Relaxed surfaces of NaSnF3 (R-3)

Miller indices refer to the conventional cell with roughly a = 5.5 Å, c = 20.5 Å. A slab's termination, or an adsorbate's site, needn't be the most stable one. Unless it was free, the lattice is the bulk crystal's, which may come from another functional.

A (0001) slab (12 F, 4 Na and 4 Sn atoms), relaxed in r2SCAN+rVV10:
20
Lattice="5.3611 0 0 -2.6805 4.6428 0 0 0 26.9502" pbc="T T F"
Sn 0 0 7.407
F -0.824 1.449 8.564
F 1.837 3.205 8.564
F -1.014 4.631 8.564
Na 2.681 1.548 9.832
Na 0 3.095 9.863
F 3.697 0.013 11.132
F 0.844 1.434 11.132
F 3.501 3.195 11.132
Sn 0 0 12.292
Sn 0 3.095 14.658
F -0.844 1.661 15.819
F 1.664 3.082 15.819
F -0.82 4.543 15.819
Na 0 0 17.088
Na 2.681 1.548 17.118
F 0.824 1.646 18.387
F -1.667 3.107 18.387
F 0.843 4.533 18.387
Sn 0 3.095 19.543

A (0001) slab (18 F, 6 Na and 6 Sn atoms), relaxed in r2SCAN+rVV10 with the first 10 atoms held:
30
Lattice="5.3611 0 0 -2.6805 4.6428 0 0 0 34.1948" pbc="T T F"
Sn 0 3.095 14.655
F -0.845 1.661 15.815
F 1.664 3.08 15.815
F -0.819 4.544 15.815
Na 0 0 17.08
Na 2.681 1.548 17.115
F 0.819 1.646 18.38
F -1.664 3.11 18.38
F 0.845 4.529 18.38
Sn 0 3.095 19.54
Sn 0 0 7.407
F -0.824 1.449 8.564
F 1.837 3.205 8.564
F -1.014 4.631 8.564
Na 2.681 1.548 9.832
Na 0 3.095 9.863
F 3.697 0.013 11.132
F 0.844 1.434 11.132
F 3.501 3.195 11.132
Sn 0 0 12.292
Sn 2.681 1.548 21.902
F 1.837 0.113 23.063
F 4.345 1.534 23.063
F 1.86 2.995 23.063
Na 0 3.095 24.332
Na 0 0 24.363
F 3.504 0.098 25.631
F 1.014 1.559 25.631
F 3.524 2.986 25.631
Sn 2.681 1.548 26.788
